Relaxed structures: Pnma GeS(100) on R-3m Bi4Te3(10-14)

4 cells of GeS(100) on 1 of Bi4Te3(10-14), with [001] along [1-210]; the film is strained by +5.0% and +1.0% in the plane and −1.5% along its normal. The learned potential PET-MAD placed the film on the substrate, for up to three pairs of terminations. DFT then relaxed up to 6 Å on each side of the interface, with the rest of the substrate held and the rest of the film rigid, and the same atoms of each slab alone.

The interface (28 Bi, 40 Ge, 40 S and 21 Te atoms), relaxed in r2SCAN+rVV10:
129
Lattice="4.4539 0 0 0 15.1251 0 0 0 64" pbc="T T F"
Bi 2.225 0.629 6.91
Te 4.45 2.676 6.923
Bi 2.224 4.865 7.992
Te 0.003 7.001 8.241
Bi 2.225 9.457 8.952
Te 0 11.481 9.412
Bi 2.23 14.61 9.688
Bi 0.003 1.409 10.502
Te 2.227 4.144 10.843
Bi 4.452 6.239 11.396
Te 2.228 8.551 11.886
Bi 0 10.892 12.457
Te 2.227 12.925 13.089
Bi 0 0.67 13.419
Bi 2.227 2.652 14.069
Te 0 5.521 14.399
Bi 2.227 7.554 15.031
Te 0 9.879 15.557
Bi 2.227 12.204 16.084
Te 0 14.237 16.716
Bi 2.227 1.981 17.046
Bi 0 3.963 17.696
Te 2.227 6.833 18.026
Bi 0 8.866 18.658
Te 2.227 11.19 19.185
Bi 0 13.515 19.712
Te 2.227 0.423 20.344
Bi 0 3.293 20.673
Bi 2.227 5.275 21.324
Te 0 8.144 21.654
Bi 2.227 10.177 22.286
Te 0 12.502 22.812
Bi 2.227 14.827 23.339
Te 0 1.735 23.971
Bi 2.227 4.604 24.301
Bi 0 6.586 24.951
Te 2.227 9.456 25.281
Bi 0 11.489 25.913
Te 2.215 13.768 26.587
Bi 4.411 0.954 27.068
Te 2.183 3.032 27.542
Bi 0.03 5.96 27.913
Bi 2.253 7.943 28.581
Te 4.425 10.852 28.947
Bi 2.164 12.883 29.52
Te 4.41 0.057 30.077
Bi 2.019 2.427 30.437
Te 4.313 4.437 30.889
Bi 1.446 7.063 31.357
Ge 2.788 11.807 33.538
Ge 2.794 0.488 33.594
Ge 2.8 4.272 33.626
Ge 2.95 7.985 33.699
S 4.403 9.921 33.838
S 4.349 13.69 33.821
S 4.37 2.327 33.945
S 4.379 6.119 34.107
S 2.134 11.808 35.847
S 2.123 0.418 35.904
S 2.136 8.053 35.94
S 2.119 4.204 36.041
Ge 0.568 9.939 36.187
Ge 0.542 13.684 36.157
Ge 0.556 2.321 36.269
Ge 0.63 6.094 36.419
Ge 3.879 0.449 38.826
Ge 3.879 4.231 38.826
Ge 3.879 8.012 38.826
Ge 3.879 11.793 38.826
S 2.309 2.344 39.128
S 2.309 6.125 39.128
S 2.309 9.906 39.128
S 2.309 13.687 39.128
S 0.081 0.458 41.153
S 0.081 4.239 41.153
S 0.081 8.021 41.153
S 0.081 11.802 41.153
Ge 1.648 2.343 41.455
Ge 1.648 6.125 41.455
Ge 1.648 9.906 41.455
Ge 1.648 13.687 41.455
Ge 2.804 0.497 44.004
Ge 2.804 4.279 44.004
Ge 2.804 8.06 44.004
Ge 2.804 11.841 44.004
S 4.37 2.383 44.306
S 4.37 6.164 44.306
S 4.37 9.945 44.306
S 4.37 13.727 44.306
S 2.143 0.491 46.33
S 2.143 4.273 46.33
S 2.143 8.054 46.33
S 2.143 11.835 46.33
Ge 0.577 2.385 46.633
Ge 0.577 6.167 46.633
Ge 0.577 9.948 46.633
Ge 0.577 13.729 46.633
Ge 3.879 0.449 49.187
Ge 3.879 4.231 49.187
Ge 3.879 8.012 49.187
Ge 3.879 11.793 49.187
S 2.309 2.344 49.489
S 2.309 6.125 49.489
S 2.309 9.906 49.489
S 2.309 13.687 49.489
S 0.081 0.458 51.514
S 0.081 4.239 51.514
S 0.081 8.021 51.514
S 0.081 11.802 51.514
Ge 1.648 2.343 51.816
Ge 1.648 6.125 51.816
Ge 1.648 9.906 51.816
Ge 1.648 13.687 51.816
Ge 2.72 0.466 54.457
Ge 2.72 4.247 54.457
Ge 2.72 8.029 54.457
Ge 2.72 11.81 54.457
S 4.29 2.353 54.755
S 4.29 6.134 54.755
S 4.29 9.916 54.755
S 4.29 13.697 54.755
S 2.048 0.463 56.758
S 2.048 4.245 56.758
S 2.048 8.026 56.758
S 2.048 11.807 56.758
Ge 0.474 2.352 57.058
Ge 0.474 6.133 57.058
Ge 0.474 9.914 57.058
Ge 0.474 13.696 57.058

The strained slab of Pnma GeS(100) alone (40 Ge and 40 S atoms), relaxed in r2SCAN+rVV10:
80
Lattice="4.4539 0 0 0 15.1251 0 0 0 38.4" pbc="T T F"
Ge 2.761 0.42 7.494
Ge 2.761 4.201 7.494
Ge 2.762 7.983 7.494
Ge 2.762 11.764 7.494
S 4.333 2.31 7.772
S 4.333 6.092 7.772
S 4.334 9.873 7.772
S 4.333 13.655 7.772
S 2.121 0.422 9.798
S 2.122 4.202 9.798
S 2.12 7.984 9.797
S 2.122 11.765 9.798
Ge 0.55 2.311 10.086
Ge 0.55 6.092 10.086
Ge 0.55 9.874 10.086
Ge 0.55 13.655 10.086
Ge 3.917 0.414 12.706
Ge 3.917 4.196 12.706
Ge 3.917 7.977 12.706
Ge 3.917 11.758 12.706
S 2.347 2.309 13.007
S 2.347 6.09 13.007
S 2.347 9.871 13.007
S 2.347 13.652 13.007
S 0.118 0.423 15.033
S 0.118 4.204 15.033
S 0.118 7.986 15.033
S 0.118 11.767 15.033
Ge 1.685 2.308 15.335
Ge 1.685 6.089 15.335
Ge 1.685 9.871 15.335
Ge 1.685 13.652 15.335
Ge 2.841 0.462 17.884
Ge 2.841 4.244 17.884
Ge 2.841 8.025 17.884
Ge 2.841 11.806 17.884
S 4.407 2.348 18.186
S 4.407 6.129 18.186
S 4.407 9.91 18.186
S 4.407 13.692 18.186
S 2.18 0.456 20.209
S 2.18 4.238 20.209
S 2.18 8.019 20.209
S 2.18 11.8 20.209
Ge 0.615 2.35 20.513
Ge 0.615 6.131 20.513
Ge 0.615 9.913 20.513
Ge 0.615 13.694 20.513
Ge 3.917 0.414 23.066
Ge 3.917 4.196 23.066
Ge 3.917 7.977 23.066
Ge 3.917 11.758 23.066
S 2.347 2.309 23.368
S 2.347 6.09 23.368
S 2.347 9.871 23.368
S 2.347 13.652 23.368
S 0.118 0.423 25.394
S 0.118 4.204 25.394
S 0.118 7.986 25.394
S 0.118 11.767 25.394
Ge 1.685 2.308 25.695
Ge 1.685 6.089 25.695
Ge 1.685 9.871 25.695
Ge 1.685 13.652 25.695
Ge 2.758 0.431 28.337
Ge 2.758 4.212 28.337
Ge 2.758 7.993 28.337
Ge 2.758 11.775 28.337
S 4.328 2.318 28.635
S 4.328 6.099 28.635
S 4.328 9.881 28.635
S 4.328 13.662 28.635
S 2.085 0.428 30.637
S 2.085 4.209 30.637
S 2.085 7.991 30.637
S 2.085 11.772 30.637
Ge 0.511 2.317 30.937
Ge 0.511 6.098 30.937
Ge 0.511 9.879 30.937
Ge 0.511 13.661 30.937
